Relaxed structures: Hf3GaN

Films of Hf3GaN with (110) faces were cut to different thicknesses. Each has the bulk's composition, and bare surfaces. Indices refer to the conventional cell of the ordered crystal (Cmcm). The in-plane lattice was held at the bulk's, and all atoms relaxed.

Hf3GaN (Cmcm), relaxed in PBEsol:
{"group": "Cmcm", "cell": {"a": 3.315, "b": 11.164, "c": 8.667}, "sites": [["Ga", "4c", 0, 0.2535, 0.25], ["Hf", "4c", 0, 0.0489, 0.75], ["Hf", "8f", 0, 0.3718, 0.5474], ["N", "4a", 0, 0, 0]]}

The (110) surface of Hf3GaN (Cmcm), 6.4 Å film, relaxed in r2SCAN:
20
Lattice="8.703 0 0 0 5.8582 0 0 0 18.5416" pbc="T T F"
Ga 2.176 3.845 6.679
Hf 4.756 5.065 6.669
Hf 8.298 5.065 6.669
Hf 6.527 1.465 7.647
N 4.372 0.899 7.741
N 8.682 0.899 7.741
Hf 2.176 0.452 7.962
Ga 6.527 4.039 8.397
Hf 0.447 2.853 8.705
Hf 3.904 2.853 8.705
Hf 4.799 5.854 9.837
Hf 8.256 5.854 9.837
Ga 2.176 4.668 10.145
Hf 6.527 2.396 10.58
N 0.021 1.95 10.8
N 4.33 1.95 10.8
Hf 2.176 1.384 10.895
Hf 0.405 3.642 11.872
Hf 3.947 3.642 11.872
Ga 6.527 4.862 11.862

The (110) surface of Hf3GaN (Cmcm), 6.4 Å film, relaxed in PBEsol:
20
Lattice="8.6668 0 0 0 5.8231 0 0 0 18.5416" pbc="T T F"
Ga 2.167 3.825 6.704
Hf 4.746 5.011 6.711
Hf 8.254 5.011 6.711
Hf 6.5 1.457 7.664
N 4.356 0.902 7.751
N 8.644 0.902 7.751
Hf 2.167 0.476 7.945
Ga 6.5 4.014 8.444
Hf 0.444 2.835 8.709
Hf 3.89 2.835 8.709
Hf 4.777 5.82 9.832
Hf 8.223 5.82 9.832
Ga 2.167 4.641 10.098
Hf 6.5 2.355 10.597
N 0.023 1.93 10.791
N 4.311 1.93 10.791
Hf 2.167 1.375 10.878
Hf 0.413 3.644 11.831
Hf 3.921 3.644 11.831
Ga 6.5 4.83 11.838

The (110) surface of Hf3GaN (Cmcm), 9.5 Å film, relaxed in r2SCAN:
30
Lattice="8.703 0 0 0 5.8582 0 0 0 21.72" pbc="T T F"
Hf 4.805 5.032 6.658
Hf 8.249 5.032 6.658
Ga 2.176 3.824 6.79
Hf 6.527 1.487 7.564
N 4.392 0.89 7.714
N 8.662 0.89 7.714
Hf 2.176 0.515 7.838
Ga 6.527 4.014 8.438
Hf 0.422 2.817 8.789
Hf 3.929 2.817 8.789
Hf 4.798 0.026 9.747
Hf 8.256 0.026 9.747
Ga 2.176 4.657 9.971
Hf 6.527 2.443 10.719
N 0 1.899 10.86
N 4.351 1.899 10.86
Hf 2.176 1.356 11.001
Ga 6.527 5 11.748
Hf 0.447 3.772 11.973
Hf 3.904 3.772 11.973
Hf 4.774 0.982 12.931
Hf 8.281 0.982 12.931
Ga 2.176 5.642 13.281
Hf 6.527 3.284 13.882
N 0.041 2.908 14.006
N 4.311 2.908 14.006
Hf 2.176 2.311 14.156
Ga 6.527 5.833 14.93
Hf 0.454 4.625 15.062
Hf 3.897 4.625 15.062

The (110) surface of Hf3GaN (Cmcm), 9.5 Å film, relaxed in PBEsol:
30
Lattice="8.6668 0 0 0 5.8231 0 0 0 21.72" pbc="T T F"
Hf 4.78 4.98 6.71
Hf 8.22 4.98 6.71
Ga 2.167 3.796 6.825
Hf 6.5 1.48 7.595
N 4.371 0.896 7.726
N 8.629 0.896 7.726
Hf 2.167 0.528 7.848
Ga 6.5 3.994 8.489
Hf 0.416 2.794 8.809
Hf 3.918 2.794 8.809
Hf 4.78 0.03 9.754
Hf 8.22 0.03 9.754
Ga 2.167 4.638 9.977
Hf 6.5 2.412 10.73
N 0 1.888 10.86
N 4.333 1.888 10.86
Hf 2.167 1.363 10.99
Ga 6.5 4.961 11.743
Hf 0.447 3.745 11.966
Hf 3.887 3.745 11.966
Hf 4.749 0.981 12.911
Hf 8.251 0.981 12.911
Ga 2.167 5.605 13.231
Hf 6.5 3.248 13.872
N 0.038 2.88 13.994
N 4.295 2.88 13.994
Hf 2.167 2.296 14.125
Ga 6.5 5.803 14.895
Hf 0.447 4.619 15.01
Hf 3.887 4.619 15.01

The (110) surface of Hf3GaN (Cmcm), 12.7 Å film, relaxed in r2SCAN:
40
Lattice="8.703 0 0 0 5.8582 0 0 0 24.8983" pbc="T T F"
Hf 4.788 5.032 6.656
Hf 8.267 5.032 6.656
Ga 2.176 3.813 6.772
Hf 6.527 1.484 7.537
N 4.383 0.894 7.695
N 8.672 0.894 7.695
Hf 2.176 0.493 7.881
Ga 6.527 4.015 8.424
Hf 0.41 2.818 8.758
Hf 3.941 2.818 8.758
Hf 4.797 0.017 9.728
Hf 8.258 0.017 9.728
Ga 2.176 4.617 10.027
Hf 6.527 2.429 10.673
N 4.357 1.897 10.844
N 8.698 1.897 10.844
Hf 2.176 1.379 10.942
Ga 6.527 4.996 11.724
Hf 0.421 3.754 12.028
Hf 3.93 3.754 12.028
Hf 4.773 0.994 12.87
Hf 8.282 0.994 12.87
Ga 2.176 5.61 13.174
Hf 6.527 3.369 13.956
N 0.005 2.851 14.054
N 4.346 2.851 14.054
Hf 2.176 2.319 14.225
Ga 6.527 0.132 14.872
Hf 0.445 4.731 15.171
Hf 3.906 4.731 15.171
Hf 4.762 1.93 16.141
Hf 8.293 1.93 16.141
Ga 2.176 0.733 16.474
Hf 6.527 4.255 17.017
N 0.031 3.854 17.203
N 4.32 3.854 17.203
Hf 2.176 3.265 17.361
Ga 6.527 0.935 18.126
Hf 0.436 5.574 18.242
Hf 3.915 5.574 18.242

The (110) surface of Hf3GaN (Cmcm), 12.7 Å film, relaxed in PBEsol:
40
Lattice="8.6668 0 0 0 5.8231 0 0 0 24.8983" pbc="T T F"
Hf 4.764 4.98 6.717
Hf 8.236 4.98 6.717
Ga 2.167 3.79 6.814
Hf 6.5 1.475 7.581
N 4.364 0.899 7.723
N 8.636 0.899 7.723
Hf 2.167 0.506 7.897
Ga 6.5 3.999 8.484
Hf 0.408 2.796 8.791
Hf 3.926 2.796 8.791
Hf 4.778 0.022 9.75
Hf 8.222 0.022 9.75
Ga 2.167 4.599 10.044
Hf 6.5 2.402 10.693
N 4.337 1.89 10.855
N 8.663 1.89 10.855
Hf 2.167 1.382 10.951
Ga 6.5 4.96 11.728
Hf 0.42 3.729 12.036
Hf 3.913 3.729 12.036
Hf 4.754 0.991 12.862
Hf 8.247 0.991 12.862
Ga 2.167 5.583 13.171
Hf 6.5 3.338 13.947
N 0.004 2.83 14.043
N 4.33 2.83 14.043
Hf 2.167 2.318 14.205
Ga 6.5 0.12 14.854
Hf 0.444 4.698 15.148
Hf 3.889 4.698 15.148
Hf 4.741 1.924 16.107
Hf 8.259 1.924 16.107
Ga 2.167 0.72 16.415
Hf 6.5 4.214 17.002
N 0.031 3.82 17.175
N 4.302 3.82 17.175
Hf 2.167 3.244 17.317
Ga 6.5 0.929 18.084
Hf 0.431 5.562 18.182
Hf 3.903 5.562 18.182
